Relaxed structures from a DFT study of the reaction Y* + TaCl5(g) → [1 Ta in Y's place, with 2 Cl adsorbed]* + YCl3(g) at a top Y atom (originally bonded to 5 O) on bare bixbyite Y2O3(111)

They can include metastable forms and reference structures, such as a clean host or a free molecule. Learned potentials proposed many of the starting structures, and made any amorphous part.

A slab (Cl2O72TaY47), relaxed in r2SCAN+rVV10 with the first 40 atoms held:
122
Lattice="14.9658 0 0 -7.4829 12.9608 0 0 0 27.5" pbc="T T F"
O -0.028 6.558 6
O -1.793 9.699 6
O 1.81 9.658 6
O 3.585 6.307 6.317
O -3.818 6.697 6.316
O 0.222 12.912 6.317
O 9.199 3.11 6.449
O 7.665 6.412 6.45
O 10.955 0.029 6.457
O 5.573 3.434 6.451
O 2.027 3.454 6.459
O 9.457 9.473 6.458
Y -0.003 8.639 6.75
Y 7.278 2.026 6.811
Y 9.565 5.29 6.811
Y 5.596 5.64 6.811
Y -1.866 5.791 6.893
Y 3.394 8.45 6.894
Y -1.538 11.675 6.894
Y 11.103 2.109 7.04
Y 3.754 2.286 7.041
Y 1.62 5.534 7.039
Y 7.582 8.562 7.041
Y -3.504 8.785 7.039
Y 1.873 11.597 7.039
Y 0.318 2.337 7.259
Y -5.621 11.512 7.259
Y 5.294 12.068 7.259
O 1.976 0.774 7.368
O 13.301 1.325 7.368
O 7.161 10.857 7.368
O 5.379 0.816 7.641
O 11.563 4.25 7.64
O 5.496 7.889 7.642
O -0.355 4.382 7.806
O 3.86 10.463 7.805
O -3.515 11.071 7.805
O -1.696 7.598 8.076
O 1.743 7.694 8.076
O -0.058 10.624 8.076
O 7.559 2.291 8.979
O 5.667 5.265 8.977
O 9.204 5.361 8.989
O 10.987 1.93 9.219
O 3.64 2.486 9.218
O 7.81 8.562 9.215
O 2.022 12.115 9.345
O 0.274 2.101 9.444
O 2.019 5.13 9.359
O -4.064 8.64 9.35
O -5.812 11.663 9.43
O 5.513 12.158 9.45
Y 2.133 0.877 9.827
Y 5.582 1.308 9.83
Y 11.057 4.198 9.795
Y 5.84 7.471 9.81
Y 13.113 1.398 9.875
Y 7.188 10.666 9.865
Y 0.017 4.32 10.01
Y 7.431 4.337 9.972
Y -3.756 10.787 10.017
Y 3.728 10.784 10.019
Y 9.094 1.131 10.15
Y 3.933 4.477 10.232
Y 1.832 7.264 10.214
Y 9.384 7.284 10.229
Y -2.135 7.756 10.202
Y 0.258 10.888 10.227
O -0.26 6.513 10.577
O 1.977 9.458 10.648
O -1.742 9.943 10.607
O -2.001 3.523 10.674
O 5.444 9.464 10.678
O -3.45 12.949 10.663
O 11.327 6.159 10.848
O 3.96 6.736 10.824
O 7.182 0.056 10.855
O 7.371 6.326 11.049
O 5.777 3.223 11.075
O 9.285 3.372 11.111
O 13.079 1.006 12.031
O 1.688 1.069 11.955
O 7.56 10.95 11.99
O 0.331 4.237 12.236
O -4.024 10.56 12.204
O 3.617 11.207 12.193
O 9.471 0.963 12.304
O 3.415 4.381 12.408
O 9.504 7.726 12.373
O -1.924 7.815 12.516
O 0.209 10.688 12.562
O 1.661 7.345 12.704
Y -0.302 6.311 12.764
Y 2.175 9.633 12.886
Y -1.977 10.047 12.857
Ta 9.354 3.006 12.995
Y -1.631 3.142 12.965
Y 3.829 6.571 13
Y 5.636 10.008 12.982
Y -3.988 12.827 12.979
Y -3.689 6.505 13.077
Y 0.029 12.868 13.076
Y 1.852 2.846 13.165
Y 5.388 3.387 13.21
Y 7.654 6.598 13.2
Y 11.457 0.116 13.261
Y 9.095 9.877 13.279
Y 7.462 12.949 13.265
O 9.351 4.89 13.417
O 4.016 8.641 13.531
O -1.945 12.184 13.507
O 7.614 2.44 13.562
O 11.073 2.532 13.635
O -2.04 5.201 13.572
O 5.742 5.533 13.589
O 3.842 1.965 13.714
O 7.238 8.641 13.69
O -0.023 2.094 14.011
O -5.706 11.942 14.02
O 5.659 11.946 14.018
Cl -3.751 8.71 14.901
Cl 1.949 11.892 14.896

A slab (Cl2O72TaY47), relaxed in r2SCAN+rVV10 with the first 40 atoms held:
122
Lattice="14.9658 0 0 -7.4829 12.9608 0 0 0 27.5" pbc="T T F"
O -0.028 6.558 6
O -1.793 9.699 6
O 1.81 9.658 6
O 3.585 6.307 6.317
O -3.818 6.697 6.316
O 0.222 12.912 6.317
O 9.199 3.11 6.449
O 7.665 6.412 6.45
O 10.955 0.029 6.457
O 5.573 3.434 6.451
O 2.027 3.454 6.459
O 9.457 9.473 6.458
Y -0.003 8.639 6.75
Y 7.278 2.026 6.811
Y 9.565 5.29 6.811
Y 5.596 5.64 6.811
Y -1.866 5.791 6.893
Y 3.394 8.45 6.894
Y -1.538 11.675 6.894
Y 11.103 2.109 7.04
Y 3.754 2.286 7.041
Y 1.62 5.534 7.039
Y 7.582 8.562 7.041
Y -3.504 8.785 7.039
Y 1.873 11.597 7.039
Y 0.318 2.337 7.259
Y -5.621 11.512 7.259
Y 5.294 12.068 7.259
O 1.976 0.774 7.368
O 13.301 1.325 7.368
O 7.161 10.857 7.368
O 5.379 0.816 7.641
O 11.563 4.25 7.64
O 5.496 7.889 7.642
O -0.355 4.382 7.806
O 3.86 10.463 7.805
O -3.515 11.071 7.805
O -1.696 7.598 8.076
O 1.743 7.694 8.076
O -0.058 10.624 8.076
O 7.561 2.304 8.971
O 5.684 5.275 8.977
O 9.214 5.386 8.996
O 10.986 1.927 9.209
O 3.64 2.474 9.219
O 7.819 8.557 9.223
O 2.03 12.137 9.327
O 0.27 2.096 9.447
O 2.003 5.136 9.356
O -4.055 8.634 9.375
O -5.803 11.657 9.441
O 5.517 12.163 9.437
Y 5.579 1.315 9.83
Y 11.053 4.173 9.773
Y 5.811 7.463 9.833
Y 7.175 10.665 9.824
Y 2.128 0.894 9.877
Y 13.121 1.399 9.868
Y 0.012 4.332 10.021
Y 7.431 4.343 9.974
Y -3.754 10.788 10.017
Y 3.735 10.797 10.008
Y 9.091 1.143 10.137
Y 3.926 4.486 10.221
Y 1.828 7.272 10.237
Y 9.383 7.291 10.248
Y -2.106 7.738 10.216
Y 0.293 10.912 10.201
O -0.286 6.503 10.648
O 1.994 9.495 10.596
O -1.71 9.922 10.584
O -2.02 3.514 10.666
O 5.444 9.474 10.664
O -3.441 12.934 10.687
O 7.186 0.07 10.849
O 11.341 6.14 10.825
O 3.945 6.718 10.854
O 5.806 3.218 11.066
O 9.29 3.367 11.104
O 7.396 6.343 11.062
O 7.548 10.962 11.949
O 13.092 0.986 12.023
O 1.71 1.08 12.008
O 0.317 4.191 12.212
O -3.986 10.506 12.237
O 3.639 11.206 12.186
O 9.488 0.96 12.288
O 3.45 4.313 12.337
O 9.576 7.716 12.476
O 0.247 10.726 12.522
O 1.626 7.459 12.554
O -1.987 7.825 12.696
Y 2.184 9.624 12.847
Y -1.878 10.074 12.766
Y -0.215 6.249 12.894
Ta 9.359 2.975 12.986
Y -1.605 3.108 12.958
Y 11.282 6.329 12.976
Y 5.601 9.989 12.97
Y -3.982 12.845 13.001
Y 3.695 6.497 13.109
Y 9.016 9.919 13.15
Y 0.039 12.9 13.074
Y 5.37 3.39 13.198
Y 7.619 6.585 13.213
Y 14.956 0.011 13.266
Y 11.473 0.102 13.264
Y 1.861 2.937 13.295
O 9.35 4.872 13.405
O 4.005 8.606 13.514
O -1.927 12.168 13.517
O 7.627 2.407 13.565
O 11.075 2.521 13.636
O -2.022 5.148 13.587
O 5.718 5.535 13.586
O 3.858 1.953 13.744
O 7.241 8.647 13.668
O -0.037 2.066 14.03
O -5.703 11.893 14.021
O 5.67 11.929 14.01
Cl 1.766 5.352 14.899
Cl 1.946 11.913 14.888

A slab (Cl2O72TaY47), relaxed in r2SCAN+rVV10 with the first 40 atoms held:
122
Lattice="14.9658 0 0 -7.4829 12.9608 0 0 0 27.5" pbc="T T F"
O -0.028 6.558 6
O -1.793 9.699 6
O 1.81 9.658 6
O 3.585 6.307 6.317
O -3.818 6.697 6.316
O 0.222 12.912 6.317
O 9.199 3.11 6.449
O 7.665 6.412 6.45
O 10.955 0.029 6.457
O 5.573 3.434 6.451
O 2.027 3.454 6.459
O 9.457 9.473 6.458
Y -0.003 8.639 6.75
Y 7.278 2.026 6.811
Y 9.565 5.29 6.811
Y 5.596 5.64 6.811
Y -1.866 5.791 6.893
Y 3.394 8.45 6.894
Y -1.538 11.675 6.894
Y 11.103 2.109 7.04
Y 3.754 2.286 7.041
Y 1.62 5.534 7.039
Y 7.582 8.562 7.041
Y -3.504 8.785 7.039
Y 1.873 11.597 7.039
Y 0.318 2.337 7.259
Y -5.621 11.512 7.259
Y 5.294 12.068 7.259
O 1.976 0.774 7.368
O 13.301 1.325 7.368
O 7.161 10.857 7.368
O 5.379 0.816 7.641
O 11.563 4.25 7.64
O 5.496 7.889 7.642
O -0.355 4.382 7.806
O 3.86 10.463 7.805
O -3.515 11.071 7.805
O -1.696 7.598 8.076
O 1.743 7.694 8.076
O -0.058 10.624 8.076
O 7.574 2.284 8.978
O 5.688 5.267 8.971
O 9.214 5.363 8.997
O 10.975 1.928 9.216
O 3.639 2.477 9.211
O 7.809 8.562 9.223
O 2.019 5.119 9.337
O 2.02 12.131 9.344
O 0.273 2.091 9.433
O -4.041 8.643 9.371
O -5.805 11.662 9.443
O 5.509 12.159 9.446
Y 5.559 1.326 9.807
Y 13.126 1.41 9.823
Y 11.061 4.205 9.796
Y 5.817 7.461 9.832
Y 2.125 0.887 9.869
Y 7.193 10.661 9.873
Y 0.019 4.32 10.01
Y 7.432 4.341 9.972
Y -3.744 10.787 10.028
Y 3.736 10.797 10.009
Y 9.098 1.137 10.153
Y 3.935 4.482 10.217
Y 1.831 7.233 10.208
Y 9.391 7.291 10.242
Y -2.094 7.738 10.23
Y 0.266 10.894 10.205
O -0.264 6.473 10.6
O 1.962 9.478 10.574
O -2.011 3.505 10.651
O 5.427 9.473 10.688
O -1.702 9.947 10.658
O -3.444 12.952 10.677
O 7.153 0.056 10.82
O 3.953 6.71 10.848
O 11.339 6.165 10.858
O 5.807 3.206 11.067
O 9.294 3.34 11.133
O 7.375 6.323 11.052
O 13.102 0.985 11.975
O 1.687 1.081 11.998
O 7.549 10.931 12.001
O 0.308 4.177 12.203
O -4.018 10.538 12.212
O 3.576 11.201 12.22
O 3.439 4.307 12.329
O 9.441 0.884 12.353
O 9.501 7.706 12.396
O 1.641 7.407 12.512
O -1.869 7.803 12.56
O 0.302 10.787 12.711
Y 2.166 9.532 12.764
Y -1.615 3.14 12.942
Y -0.221 6.237 12.858
Y -1.979 10.039 12.895
Y 7.382 0.004 12.967
Ta 9.341 3.003 13.015
Y 5.613 9.977 12.996
Y -4.023 12.846 12.991
Y 11.533 0.159 13.142
Y -3.645 6.529 13.084
Y 3.704 6.478 13.107
Y 5.35 3.395 13.197
Y 7.619 6.591 13.207
Y 1.842 2.931 13.294
Y 9.09 9.862 13.283
Y 7.483 12.948 13.266
O 9.315 4.856 13.453
O 3.983 8.6 13.531
O -1.984 12.175 13.517
O 7.602 2.402 13.568
O 11.064 2.495 13.622
O -2.05 5.174 13.554
O 5.708 5.53 13.58
O 3.842 1.955 13.74
O 7.226 8.636 13.703
O -0.068 2.064 14.011
O -5.717 11.921 14.035
O 5.625 11.951 14.013
Cl 1.769 5.348 14.891
Cl -3.731 8.733 14.911

A slab (Cl2O72TaY47), relaxed in r2SCAN+rVV10 with the first 40 atoms held:
122
Lattice="14.9658 0 0 -7.4829 12.9608 0 0 0 27.5" pbc="T T F"
O -0.028 6.558 6
O -1.793 9.699 6
O 1.81 9.658 6
O 3.585 6.307 6.317
O -3.818 6.697 6.316
O 0.222 12.912 6.317
O 9.199 3.11 6.449
O 7.665 6.412 6.45
O 10.955 0.029 6.457
O 5.573 3.434 6.451
O 2.027 3.454 6.459
O 9.457 9.473 6.458
Y -0.003 8.639 6.75
Y 7.278 2.026 6.811
Y 9.565 5.29 6.811
Y 5.596 5.64 6.811
Y -1.866 5.791 6.893
Y 3.394 8.45 6.894
Y -1.538 11.675 6.894
Y 11.103 2.109 7.04
Y 3.754 2.286 7.041
Y 1.62 5.534 7.039
Y 7.582 8.562 7.041
Y -3.504 8.785 7.039
Y 1.873 11.597 7.039
Y 0.318 2.337 7.259
Y -5.621 11.512 7.259
Y 5.294 12.068 7.259
O 1.976 0.774 7.368
O 13.301 1.325 7.368
O 7.161 10.857 7.368
O 5.379 0.816 7.641
O 11.563 4.25 7.64
O 5.496 7.889 7.642
O -0.355 4.382 7.806
O 3.86 10.463 7.805
O -3.515 11.071 7.805
O -1.696 7.598 8.076
O 1.743 7.694 8.076
O -0.058 10.624 8.076
O 7.558 2.311 8.968
O 5.676 5.265 8.973
O 9.197 5.377 8.985
O 10.994 1.924 9.211
O 3.635 2.478 9.219
O 7.818 8.564 9.216
O 2.036 12.126 9.334
O 2.007 5.126 9.369
O -4.073 8.644 9.368
O -5.803 11.647 9.441
O 5.505 12.163 9.449
O 0.277 2.109 9.456
Y 2.131 0.873 9.836
Y 5.581 1.312 9.826
Y 11.049 4.168 9.766
Y 5.839 7.47 9.804
Y 7.168 10.673 9.827
Y 13.124 1.4 9.883
Y 7.429 4.34 9.97
Y 0.006 4.354 10.044
Y -3.73 10.78 10.043
Y 3.71 10.771 10.04
Y 9.09 1.14 10.125
Y 3.931 4.476 10.223
Y 1.83 7.261 10.236
Y 9.376 7.287 10.233
Y -2.141 7.755 10.208
Y 0.289 10.913 10.21
O -0.289 6.544 10.634
O -1.699 9.927 10.607
O -2.011 3.528 10.684
O 1.969 9.455 10.656
O 5.444 9.466 10.672
O -3.445 12.935 10.682
O 7.184 0.098 10.828
O 11.299 6.119 10.791
O 3.99 6.719 10.804
O 5.784 3.225 11.069
O 9.283 3.374 11.094
O 7.391 6.344 11.056
O 13.101 1.008 12.041
O 1.695 1.054 11.967
O 7.538 10.977 11.953
O 3.603 11.186 12.22
O 9.491 0.983 12.274
O 0.334 4.272 12.273
O -3.961 10.501 12.269
O 3.44 4.36 12.399
O 9.557 7.719 12.457
O -2.118 7.797 12.522
O 0.276 10.81 12.464
O 1.737 7.271 12.566
Y 11.246 6.315 12.943
Y -0.318 6.422 12.872
Y -1.795 10.036 12.85
Ta 9.356 2.98 12.974
Y -1.591 3.15 12.973
Y 3.834 6.562 12.977
Y 2.092 9.563 12.952
Y 5.578 10.009 12.974
Y -3.959 12.797 12.992
Y 9.016 9.921 13.142
Y 0.041 12.915 13.064
Y 1.865 2.849 13.158
Y 5.39 3.378 13.204
Y 7.641 6.592 13.206
Y 14.94 0.003 13.272
Y 11.453 0.104 13.259
O 9.331 4.877 13.396
O 3.993 8.629 13.541
O -1.916 12.163 13.515
O 7.618 2.422 13.554
O 11.077 2.551 13.624
O -2.021 5.191 13.598
O 5.759 5.516 13.595
O 3.854 1.943 13.712
O 7.225 8.65 13.655
O 0.003 2.087 14.025
O -5.711 11.899 14.014
O 5.663 11.943 14.016
Cl -0.083 8.635 14.723
Cl 1.941 12.027 14.908
